Relaxed structures from a DFT study of a free-standing 0.68 nm thick (110) film of Ir (Fm-3m); 5 atomic layers

They can include metastable forms, forms that only their symmetry keeps from distorting, and reference structures, such as a clean host or a free molecule. Many lattices were held, and may come from another functional.

A film (5 Ir atoms), relaxed in PBEsol:
5
Lattice="2.724 0 0 0 3.8524 0 0 0 20.4" pbc="T T F"
Ir 0 0 7.631
Ir 1.362 1.926 8.775
Ir 0 0 10.2
Ir 1.362 1.926 11.625
Ir 0 0 12.769

A film (5 Ir atoms), relaxed in r2SCAN:
5
Lattice="2.724 0 0 0 3.8524 0 0 0 20.4" pbc="T T F"
Ir 0 0 7.612
Ir 1.362 1.926 8.75
Ir 0 0 10.2
Ir 1.362 1.926 11.65
Ir 0 0 12.788

A film (5 Ir atoms, net moment 1.2 μB), relaxed in r2SCAN:
5
Lattice="2.724 0 0 0 3.8524 0 0 0 20.4" pbc="T T F"
Ir 0 0 7.612
Ir 1.362 1.926 8.75
Ir 0 0 10.2
Ir 1.362 1.926 11.65
Ir 0 0 12.788
